Relaxed structures from a DFT study of TiCl4 adsorbed on bare TaC(100)

They can include metastable forms and reference structures, such as a clean host or a free molecule. Learned potentials proposed many of the starting structures, and made any amorphous part.

A slab (C52Cl4Ta52Ti), relaxed in rev-vdW-DF2 with the first 52 atoms held:
109
Lattice="11.3795 0 0 0 11.3795 0 0 0 28.0616" pbc="T T F"
C 0 0 5.011
Ta 2.189 0.438 5.011
C 4.377 0.875 5.011
Ta 6.565 1.313 5.011
C 8.753 1.751 5.011
Ta 10.942 2.189 5.011
C 1.751 2.626 5.011
Ta 3.939 3.064 5.011
C 6.128 3.502 5.011
Ta 8.316 3.939 5.011
C 10.504 4.377 5.011
Ta 1.313 4.815 5.011
C 3.502 5.253 5.011
Ta 5.69 5.69 5.011
C 7.878 6.128 5.011
Ta 10.066 6.565 5.011
C 0.875 7.002 5.011
Ta 3.064 7.44 5.011
C 5.253 7.878 5.011
Ta 7.44 8.316 5.011
C 9.629 8.753 5.011
Ta 0.438 9.191 5.011
C 2.626 9.629 5.011
Ta 4.815 10.066 5.011
C 7.002 10.504 5.011
Ta 9.191 10.942 5.011
Ta 0 0 7.243
C 2.189 0.438 7.243
Ta 4.377 0.875 7.243
C 6.565 1.313 7.243
Ta 8.753 1.751 7.243
C 10.942 2.189 7.243
Ta 1.751 2.626 7.243
C 3.939 3.064 7.243
Ta 6.128 3.502 7.243
C 8.316 3.939 7.243
Ta 10.504 4.377 7.243
C 1.313 4.815 7.243
Ta 3.502 5.253 7.243
C 5.69 5.69 7.243
Ta 7.878 6.128 7.243
C 10.066 6.565 7.243
Ta 0.875 7.002 7.243
C 3.064 7.44 7.243
Ta 5.253 7.878 7.243
C 7.44 8.316 7.243
Ta 9.629 8.753 7.243
C 0.438 9.191 7.243
Ta 2.626 9.629 7.243
C 4.815 10.066 7.243
Ta 7.002 10.504 7.243
C 9.191 10.942 7.243
Ta 6.535 1.306 9.423
Ta 10.994 2.159 9.436
Ta 3.91 3.012 9.436
Ta 8.324 3.948 9.403
Ta 1.32 4.784 9.423
Ta 5.699 5.682 9.403
Ta 10.058 6.573 9.403
Ta 3.057 7.47 9.423
Ta 7.433 8.307 9.403
Ta 0.467 9.243 9.436
Ta 4.762 10.096 9.436
Ta 9.221 10.948 9.423
C 0.013 0.005 9.494
C 4.364 0.87 9.494
C 8.756 1.753 9.491
C 1.756 2.613 9.494
C 6.12 3.497 9.492
C 10.509 4.37 9.492
C 3.503 5.25 9.491
C 7.878 6.127 9.489
C 0.873 7.005 9.491
C 5.247 7.885 9.492
C 9.636 8.758 9.492
C 2.621 9.641 9.494
C 7.001 10.502 9.491
Ta 2.188 0.438 9.67
Ta 8.731 1.766 11.556
Ta 6.135 3.521 11.558
Ta 10.484 4.384 11.558
Ta 3.517 5.275 11.556
Ta 7.878 6.127 11.561
Ta 0.86 6.98 11.556
Ta 5.272 7.871 11.558
Ta 9.622 8.733 11.558
Ta 7.025 10.489 11.556
Ta 4.442 0.881 11.698
C 6.588 1.317 11.715
C 10.923 2.206 11.701
Ta 1.745 2.692 11.698
C 3.957 3.082 11.701
C 8.318 3.942 11.733
C 1.31 4.837 11.715
C 5.693 5.688 11.733
C 10.064 6.567 11.733
C 3.067 7.418 11.715
C 7.439 8.313 11.733
C 0.42 9.173 11.701
Ta 2.632 9.563 11.698
C 4.833 10.049 11.701
C 9.169 10.938 11.715
Ta 11.314 11.374 11.698
C 2.188 0.438 11.834
Ti 2.188 0.438 13.823
Cl 4.498 0.898 14.265
Cl 1.728 2.747 14.265
Cl 2.649 9.508 14.265
Cl 11.258 11.357 14.265

A slab (C52Cl4Ta52Ti), relaxed in vdW-DF2 with the first 52 atoms held:
109
Lattice="11.6168 0 0 0 11.6168 0 0 0 28.6468" pbc="T T F"
C 0 0 5.116
Ta 2.235 0.447 5.116
C 4.468 0.893 5.116
Ta 6.702 1.34 5.116
C 8.936 1.787 5.116
Ta 11.17 2.235 5.116
C 1.787 2.68 5.116
Ta 4.021 3.128 5.116
C 6.255 3.575 5.116
Ta 8.49 4.021 5.116
C 10.723 4.468 5.116
Ta 1.34 4.915 5.116
C 3.575 5.362 5.116
Ta 5.808 5.808 5.116
C 8.043 6.255 5.116
Ta 10.276 6.702 5.116
C 0.893 7.148 5.116
Ta 3.128 7.596 5.116
C 5.362 8.043 5.116
Ta 7.596 8.49 5.116
C 9.83 8.936 5.116
Ta 0.447 9.383 5.116
C 2.68 9.83 5.116
Ta 4.915 10.276 5.116
C 7.148 10.723 5.116
Ta 9.383 11.17 5.116
Ta 0 0 7.394
C 2.235 0.447 7.394
Ta 4.468 0.893 7.394
C 6.702 1.34 7.394
Ta 8.936 1.787 7.394
C 11.17 2.235 7.394
Ta 1.787 2.68 7.394
C 4.021 3.128 7.394
Ta 6.255 3.575 7.394
C 8.49 4.021 7.394
Ta 10.723 4.468 7.394
C 1.34 4.915 7.394
Ta 3.575 5.362 7.394
C 5.808 5.808 7.394
Ta 8.043 6.255 7.394
C 10.276 6.702 7.394
Ta 0.893 7.148 7.394
C 3.128 7.596 7.394
Ta 5.362 8.043 7.394
C 7.596 8.49 7.394
Ta 9.83 8.936 7.394
C 0.447 9.383 7.394
Ta 2.68 9.83 7.394
C 4.915 10.276 7.394
Ta 7.148 10.723 7.394
C 9.383 11.17 7.394
Ta 6.662 1.332 9.614
Ta 11.246 2.19 9.639
Ta 3.977 3.051 9.639
Ta 8.499 4.037 9.583
Ta 1.349 4.875 9.614
Ta 5.824 5.799 9.583
Ta 10.261 6.711 9.583
Ta 3.119 7.636 9.614
Ta 7.586 8.474 9.583
Ta 0.491 9.459 9.639
Ta 4.838 10.32 9.639
Ta 9.423 11.179 9.614
C 0.02 0.008 9.711
C 4.448 0.886 9.711
C 8.935 1.791 9.702
C 1.795 2.661 9.711
C 6.245 3.57 9.706
C 10.728 4.458 9.707
C 3.578 5.362 9.702
C 8.042 6.255 9.706
C 0.89 7.148 9.702
C 5.357 8.052 9.706
C 9.839 8.941 9.706
C 2.673 9.849 9.711
C 7.149 10.72 9.702
Ta 2.234 0.447 9.962
Ta 8.895 1.814 11.795
Ta 6.256 3.609 11.801
Ta 10.689 4.469 11.801
Ta 3.601 5.402 11.795
Ta 8.042 6.255 11.808
Ta 0.867 7.108 11.795
Ta 5.396 8.041 11.801
Ta 9.828 8.902 11.801
Ta 7.189 10.697 11.795
C 11.149 2.253 11.95
C 4.04 3.149 11.95
C 0.428 9.361 11.95
C 4.936 10.257 11.95
Ta 11.508 -0.001 11.965
Ta 4.577 0.894 11.965
C 6.729 1.346 11.958
Ta 1.787 2.789 11.965
C 8.49 4.025 11.974
C 1.335 4.942 11.958
C 5.813 5.808 11.974
C 10.272 6.702 11.974
C 3.133 7.569 11.958
C 7.595 8.485 11.974
Ta 2.681 9.721 11.965
C 9.356 11.165 11.958
C 2.234 0.447 12.15
Ti 2.234 0.446 14.15
Cl 4.597 0.911 14.6
Cl 1.77 2.809 14.601
Cl 2.699 9.7 14.6
Cl 11.488 11.598 14.601
